Relaxed structures from a DFT study of the etch step (*Ge)2(*GeF)SiF + HF(g) → (*Ge)(*GeF)SiF2 + *GeH (HF breaking the Si-Ge back bond; Ge in place of three of the site's Si neighbours) on Si(100)-(2×1), with one F on each dimer atom

They can include metastable forms, forms that only their symmetry keeps from distorting, and reference structures, such as a clean host or a free molecule. Many lattices were held, and may come from another functional. Learned potentials proposed many of the starting structures, and made any amorphous part.

A slab (9 F, 3 Ge, 17 H and 53 Si atoms), relaxed in r2SCAN+rVV10 with the first 32 atoms held:
82
Lattice="10.8715 0 0 0 10.8715 0 0 0 25" pbc="T T F"
H 0.806 0.806 6.004
H 6.24 0.804 6
H 1.912 1.912 6.004
H 7.35 1.914 6
H 3.523 3.523 6.004
H 8.957 3.522 6
H 4.63 4.63 6.004
H 10.068 4.632 6
H 0.804 6.24 6
H 6.241 6.241 6.004
H 1.914 7.35 6
H 7.348 7.348 6.004
H 3.522 8.957 6
H 8.959 8.959 6.004
H 4.632 10.068 6
H 10.066 10.066 6.004
Si 0 0 6.927
Si 5.436 0 6.927
Si 2.718 2.718 6.927
Si 8.154 2.718 6.927
Si 0 5.436 6.927
Si 5.436 5.436 6.927
Si 2.718 8.154 6.927
Si 8.154 8.154 6.927
Si 4.077 1.359 8.286
Si 9.513 1.359 8.286
Si 1.359 4.077 8.286
Si 6.795 4.077 8.286
Si 4.077 6.795 8.286
Si 9.513 6.795 8.286
Si 1.359 9.513 8.286
Si 6.795 9.513 8.286
Si 8.133 0.019 9.644
Si 5.457 2.698 9.641
Si 10.853 2.739 9.639
Si 8.17 5.419 9.641
Si 2.7 5.453 9.646
Si 0.018 8.136 9.64
Si 5.417 8.171 9.64
Si 2.736 10.852 9.639
Si 1.359 1.36 10.924
Si 4.084 4.073 10.934
Si 6.796 6.799 10.932
Si 9.511 9.511 10.933
Si 6.793 1.36 11.071
Si 9.515 4.082 11.06
Si 1.354 6.796 11.064
Si 4.074 9.51 11.06
Si 2.729 2.703 12.248
Si 10.87 0.006 12.253
Si 5.447 5.432 12.255
Si 8.159 8.149 12.266
Si 2.7 8.168 12.448
Si 8.164 2.722 12.452
Si 10.852 5.456 12.453
Si 5.435 10.858 12.456
Si 9.557 1.297 13.723
Si 3.995 1.368 13.714
Si 6.778 4.156 13.713
Si 9.459 6.853 13.75
Si 6.858 9.46 13.726
Si 1.287 9.566 13.722
Ge 1.4 4.026 13.75
Ge 4.13 6.761 13.77
Si 2.201 0.478 14.943
Si 0.484 2.18 14.935
Ge 4.941 3.206 14.916
Si 10.365 8.663 14.94
Si 8.653 10.371 14.929
Si 3.209 4.94 14.996
Si 7.664 5.941 14.954
Si 5.981 7.672 14.962
F 10.792 5.316 16.097
F 2.594 0.089 16.447
F 0.082 2.617 16.448
F 8.273 10.768 16.435
F 5.412 2.738 16.54
F 2.855 5.299 16.512
F 7.991 5.523 16.467
F 5.601 8.064 16.468
F 10.76 8.321 16.453
H 10.701 4.571 16.649

A slab (9 F, 3 Ge, 17 H and 53 Si atoms), relaxed in r2SCAN+rVV10 with the first 32 atoms held:
82
Lattice="10.8715 0 0 0 10.8715 0 0 0 25" pbc="T T F"
H 0.806 0.806 6.004
H 6.24 0.804 6
H 1.912 1.912 6.004
H 7.35 1.914 6
H 3.523 3.523 6.004
H 8.957 3.522 6
H 4.63 4.63 6.004
H 10.068 4.632 6
H 0.804 6.24 6
H 6.241 6.241 6.004
H 1.914 7.35 6
H 7.348 7.348 6.004
H 3.522 8.957 6
H 8.959 8.959 6.004
H 4.632 10.068 6
H 10.066 10.066 6.004
Si 0 0 6.927
Si 5.436 0 6.927
Si 2.718 2.718 6.927
Si 8.154 2.718 6.927
Si 0 5.436 6.927
Si 5.436 5.436 6.927
Si 2.718 8.154 6.927
Si 8.154 8.154 6.927
Si 4.077 1.359 8.286
Si 9.513 1.359 8.286
Si 1.359 4.077 8.286
Si 6.795 4.077 8.286
Si 4.077 6.795 8.286
Si 9.513 6.795 8.286
Si 1.359 9.513 8.286
Si 6.795 9.513 8.286
Si 8.132 0.024 9.643
Si 5.456 2.707 9.644
Si 10.857 2.733 9.632
Si 8.146 5.428 9.632
Si 2.706 5.453 9.647
Si 0.03 8.136 9.639
Si 5.414 8.169 9.648
Si 2.745 10.833 9.647
Si 1.365 1.348 10.916
Si 4.093 4.09 10.948
Si 9.523 9.517 10.917
Si 9.482 4.071 11.014
Si 6.775 6.792 10.955
Si 6.791 1.368 11.071
Si 1.369 6.794 11.069
Si 4.073 9.483 11.096
Si 2.732 2.703 12.227
Si 8.158 8.169 12.237
Si 5.443 5.425 12.32
Si 0.011 10.87 12.254
Si 10.8 5.454 12.372
Si 5.429 0.007 12.457
Si 8.176 2.722 12.451
Si 2.715 8.121 12.52
Ge 1.291 3.975 13.629
Si 9.585 1.306 13.721
Si 3.986 1.398 13.716
Si 6.822 4.157 13.742
Si 9.467 6.872 13.696
Si 6.904 9.515 13.691
Si 1.303 9.571 13.734
Ge 4.19 6.753 13.902
H 2.241 4.936 14.358
Si 10.372 8.661 14.919
Si 8.682 10.39 14.925
Si 2.206 0.492 14.952
Si 0.483 2.189 14.97
Ge 5.073 3.1 14.999
Si 7.713 5.979 14.958
Si 6.074 7.763 14.966
Si 3.964 5.138 15.722
F 2.616 0.097 16.449
F 5.748 2.345 16.435
F 8.163 5.578 16.439
F 5.728 8.273 16.444
F 10.754 8.251 16.421
F 8.294 10.761 16.433
F 0.09 2.6 16.464
F 2.648 5.058 16.607
F 5.073 5.632 16.767

A slab (9 F, 3 Ge, 17 H and 53 Si atoms), relaxed in r2SCAN+rVV10 with the first 32 atoms held:
82
Lattice="10.8715 0 0 0 10.8715 0 0 0 25" pbc="T T F"
H 0.806 0.806 6.004
H 6.24 0.804 6
H 1.912 1.912 6.004
H 7.35 1.914 6
H 3.523 3.523 6.004
H 8.957 3.522 6
H 4.63 4.63 6.004
H 10.068 4.632 6
H 0.804 6.24 6
H 6.241 6.241 6.004
H 1.914 7.35 6
H 7.348 7.348 6.004
H 3.522 8.957 6
H 8.959 8.959 6.004
H 4.632 10.068 6
H 10.066 10.066 6.004
Si 0 0 6.927
Si 5.436 0 6.927
Si 2.718 2.718 6.927
Si 8.154 2.718 6.927
Si 0 5.436 6.927
Si 5.436 5.436 6.927
Si 2.718 8.154 6.927
Si 8.154 8.154 6.927
Si 4.077 1.359 8.286
Si 9.513 1.359 8.286
Si 1.359 4.077 8.286
Si 6.795 4.077 8.286
Si 4.077 6.795 8.286
Si 9.513 6.795 8.286
Si 1.359 9.513 8.286
Si 6.795 9.513 8.286
Si 8.132 0.024 9.642
Si 5.456 2.699 9.644
Si 10.85 2.738 9.639
Si 2.707 5.45 9.645
Si 8.169 5.418 9.641
Si 0.021 8.134 9.639
Si 5.416 8.17 9.641
Si 2.737 10.852 9.64
Si 1.357 1.36 10.924
Si 4.085 4.072 10.943
Si 6.79 6.793 10.934
Si 9.512 9.516 10.922
Si 6.795 1.363 11.074
Si 9.507 4.076 11.062
Si 1.365 6.795 11.059
Si 4.076 9.509 11.062
Si 8.152 8.16 12.247
Si 10.869 0.003 12.251
Si 2.724 2.701 12.251
Si 5.454 5.422 12.274
Si 10.86 5.449 12.433
Si 8.157 2.721 12.471
Si 2.71 8.162 12.451
Si 5.434 10.864 12.455
Si 9.566 1.295 13.728
Si 3.996 1.374 13.714
Si 9.465 6.861 13.7
Si 6.864 9.471 13.722
Si 1.294 9.563 13.713
Ge 1.393 4.02 13.753
Si 6.774 4.15 13.753
Ge 4.136 6.753 13.785
Si 2.207 0.472 14.935
Si 7.704 5.949 14.947
Si 6.008 7.67 14.945
Si 10.37 8.652 14.916
Si 8.665 10.365 14.929
Si 0.488 2.17 14.956
Ge 4.923 3.202 14.957
Si 3.184 4.946 15.018
F 2.61 0.06 16.432
F 8.193 5.591 16.429
F 10.763 8.254 16.42
F 8.281 10.737 16.44
F 0.102 2.553 16.463
F 5.391 2.636 16.546
F 2.681 5.356 16.478
F 5.631 8.08 16.469
F 5.413 5.486 17.01
H 5.33 6.327 17.398

A slab (9 F, 3 Ge, 17 H and 53 Si atoms), relaxed in r2SCAN+rVV10 with the first 32 atoms held:
82
Lattice="10.8715 0 0 0 10.8715 0 0 0 25" pbc="T T F"
H 0.806 0.806 6.004
H 6.24 0.804 6
H 1.912 1.912 6.004
H 7.35 1.914 6
H 3.523 3.523 6.004
H 8.957 3.522 6
H 4.63 4.63 6.004
H 10.068 4.632 6
H 0.804 6.24 6
H 6.241 6.241 6.004
H 1.914 7.35 6
H 7.348 7.348 6.004
H 3.522 8.957 6
H 8.959 8.959 6.004
H 4.632 10.068 6
H 10.066 10.066 6.004
Si 0 0 6.927
Si 5.436 0 6.927
Si 2.718 2.718 6.927
Si 8.154 2.718 6.927
Si 0 5.436 6.927
Si 5.436 5.436 6.927
Si 2.718 8.154 6.927
Si 8.154 8.154 6.927
Si 4.077 1.359 8.286
Si 9.513 1.359 8.286
Si 1.359 4.077 8.286
Si 6.795 4.077 8.286
Si 4.077 6.795 8.286
Si 9.513 6.795 8.286
Si 1.359 9.513 8.286
Si 6.795 9.513 8.286
Si 8.133 0.022 9.642
Si 5.455 2.698 9.644
Si 10.853 2.738 9.64
Si 8.171 5.418 9.64
Si 2.704 5.45 9.646
Si 0.02 8.134 9.639
Si 5.414 8.172 9.639
Si 2.735 10.854 9.64
Si 1.36 1.362 10.93
Si 4.081 4.07 10.943
Si 6.792 6.797 10.928
Si 9.512 9.514 10.924
Si 6.793 1.36 11.072
Si 9.515 4.081 11.06
Si 1.358 6.792 11.062
Si 4.073 9.511 11.06
Si 8.152 8.158 12.25
Si -0.001 -0.001 12.251
Si 2.722 2.707 12.264
Si 5.451 5.43 12.26
Si 2.702 8.165 12.447
Si 8.167 2.718 12.454
Si 10.86 5.448 12.45
Si 5.433 10.859 12.457
Si 9.566 1.295 13.718
Si 3.997 1.369 13.719
Si 6.778 4.146 13.721
Si 9.463 6.865 13.714
Si 6.857 9.461 13.724
Si 1.29 9.561 13.722
Ge 1.388 4.021 13.779
Ge 4.131 6.758 13.772
Si 2.204 0.472 14.942
Ge 4.933 3.209 14.931
Si 7.677 5.953 14.916
Si 10.357 8.664 14.928
Si 8.653 10.375 14.922
Si 0.479 2.164 14.965
Si 3.201 4.948 15.009
Si 5.982 7.673 14.964
F 10.764 5.378 16.07
F 2.606 0.067 16.439
F 8.128 5.558 16.43
F 10.72 8.301 16.448
F 8.27 10.763 16.429
F 0.069 2.498 16.477
F 2.862 5.333 16.519
F 5.619 8.056 16.476
F 5.417 2.749 16.553
H 9.998 5.36 16.602

A slab (9 F, 3 Ge, 17 H and 53 Si atoms), relaxed in r2SCAN+rVV10 with the first 32 atoms held:
82
Lattice="10.8715 0 0 0 10.8715 0 0 0 25" pbc="T T F"
H 0.806 0.806 6.004
H 6.24 0.804 6
H 1.912 1.912 6.004
H 7.35 1.914 6
H 3.523 3.523 6.004
H 8.958 3.522 6
H 4.63 4.63 6.004
H 10.068 4.632 6
H 0.804 6.24 6
H 6.241 6.241 6.004
H 7.348 7.348 6.004
H 1.914 7.35 6
H 3.522 8.958 6
H 8.959 8.959 6.004
H 4.632 10.068 6
H 10.066 10.066 6.004
Si 0 0 6.927
Si 5.436 0 6.927
Si 2.718 2.718 6.927
Si 8.154 2.718 6.927
Si 0 5.436 6.927
Si 5.436 5.436 6.927
Si 2.718 8.154 6.927
Si 8.154 8.154 6.927
Si 4.077 1.359 8.286
Si 9.513 1.359 8.286
Si 1.359 4.077 8.286
Si 6.795 4.077 8.286
Si 4.077 6.795 8.286
Si 9.513 6.795 8.286
Si 1.359 9.513 8.286
Si 6.795 9.513 8.286
Si 2.726 0.008 9.633
Si 8.13 0.021 9.643
Si 5.446 2.698 9.645
Si 10.857 2.74 9.648
Si 2.7 5.448 9.647
Si 8.192 5.41 9.647
Si 0.018 8.123 9.639
Si 5.421 8.17 9.631
Si 4.061 4.061 10.949
Si 6.806 6.791 10.915
Si 9.508 9.503 10.917
Si 1.363 1.381 10.954
Si 4.083 9.543 11.015
Si 6.787 1.364 11.07
Si 9.543 4.081 11.094
Si 1.359 6.785 11.07
Si 5.447 5.427 12.224
Si 10.855 10.869 12.235
Si 2.724 2.714 12.324
Si 8.154 8.144 12.254
Si 2.697 8.226 12.372
Si 8.149 2.725 12.455
Si 0.031 5.439 12.521
Si 5.432 10.851 12.45
Ge 4.17 6.861 13.632
Si 9.509 1.249 13.691
Si 3.998 1.335 13.738
Si 6.76 4.174 13.707
Si 9.453 6.851 13.735
Si 6.843 9.438 13.722
Si 1.28 9.56 13.694
Ge 1.392 3.963 13.91
H 3.211 5.909 14.361
Si 10.364 8.655 14.918
Si 8.632 10.343 14.925
Si 2.178 0.441 14.955
Si 0.389 2.074 14.971
Ge 5.062 3.087 14.986
Si 7.659 5.949 14.952
Si 5.959 7.668 14.972
Si 3.022 4.189 15.72
F 5.829 2.406 16.413
F 8.051 5.533 16.448
F 10.777 8.272 16.419
F 8.263 10.734 16.431
F 2.581 10.858 16.435
F 10.756 2.413 16.452
F 5.549 8.06 16.466
F 3.105 5.497 16.617
F 2.531 3.07 16.758
